Relaxed point defects in LaCa5Cu16Al7 (Cm)

Each is one defect in a periodic cell, named by the atoms that it adds and removes. Nearby atoms may have rearranged, and its site needn't be the most stable one. Unless it was free, the lattice is the bulk crystal's, which may come from another functional.

One interstitial H atom (Al21Ca15Cu48HLa3), relaxed in r2SCAN with the lattice free:
88
Lattice="-8.7414 0.0021 -0.0315 -13.1102 -7.9843 -0.0383 -20.3408 -0.0188 21.2077" pbc="T T T"
La -21.855 -7.972 1.975
Cu -18.901 -7.971 1.98
Cu -16.072 -7.973 1.988
La -17.489 -5.31 1.985
Cu -14.53 -5.312 1.992
Cu -11.705 -5.311 2.001
Cu -7.335 -2.652 2.009
La -13.113 -2.649 1.999
Cu -10.158 -2.649 2.001
Cu -17.498 -7.974 4.084
Al -19.68 -6.639 4.098
Al -15.314 -6.64 4.115
Cu -13.13 -5.307 4.094
Al -15.315 -3.98 4.106
Al -10.941 -3.975 4.127
Cu -8.764 -2.648 4.1
Al -10.943 -1.32 4.124
Al -6.571 -1.317 4.136
Cu -27.658 -7.959 6.132
Cu -24.829 -7.986 6.122
Cu -23.289 -5.316 6.14
Cu -20.462 -5.3 6.126
Cu -16.118 -2.638 6.125
Ca -21.868 -7.966 6.154
Ca -17.501 -5.306 6.173
Cu -18.927 -2.632 6.169
Ca -13.133 -2.646 6.192
Cu -23.981 -6.727 8.133
Cu -15.305 -3.931 8.133
Cu -15.305 -1.352 8.137
Cu -19.608 -6.542 8.162
Al -21.87 -5.279 8.211
Cu -19.683 -3.978 8.192
Al -17.506 -2.642 8.245
Al -13.13 -0.009 8.246
Cu -10.936 -1.31 8.264
Ca -30.373 -7.896 9.785
Ca -25.959 -5.366 9.813
Ca -22.008 -2.655 9.919
Ca -20.227 -5.222 11.265
Ca -11.571 -0.082 11.332
H -18.23 -4.026 11.361
Ca -16.336 -2.678 11.416
Al -29.051 -7.963 12.932
Cu -26.823 -6.747 13.05
Cu -31.195 -6.643 12.965
Al -24.645 -5.386 12.988
Cu -26.923 -4.107 12.968
Cu -22.542 -3.971 12.977
Al -20.364 -2.651 13.045
Cu -22.575 -1.4 12.993
Cu -18.202 -1.218 13.128
Cu -30.467 -7.952 15.039
Ca -29.057 -5.336 15.023
Cu -26.133 -5.295 15.005
Cu -23.228 -5.339 15.029
Cu -27.601 -2.742 14.978
Ca -24.701 -2.678 15.045
Cu -21.797 -2.681 15.066
Ca -20.323 -0.017 15.086
Cu -14.53 -0.049 15.059
Al -37.796 -7.995 17.025
Cu -35.619 -6.662 16.993
Cu -31.24 -6.656 17.044
Al -33.437 -5.337 17.004
Cu -31.251 -4.014 17.036
Al -29.054 -2.678 17.017
Cu -26.876 -1.354 17.011
Cu -26.878 -4.006 17.051
Cu -22.516 -1.345 17.07
Cu -36.37 -7.983 19.048
Ca -33.44 -7.998 19.006
Cu -34.869 -5.341 19.039
Ca -29.068 -5.333 19.022
Ca -24.701 -2.676 19.031
Cu -32.021 -5.334 19.056
Cu -30.495 -2.677 19.05
Cu -27.641 -2.663 19.064
Cu -26.146 -0.023 19.066
Cu -37.82 -7.995 21.093
Al -35.628 -6.662 21.089
Al -31.26 -6.666 21.094
Cu -33.449 -5.331 21.112
Al -31.261 -4.002 21.095
Al -26.888 -4.004 21.109
Cu -29.079 -2.674 21.119
Al -26.889 -1.341 21.112
Al -22.518 -1.342 21.12
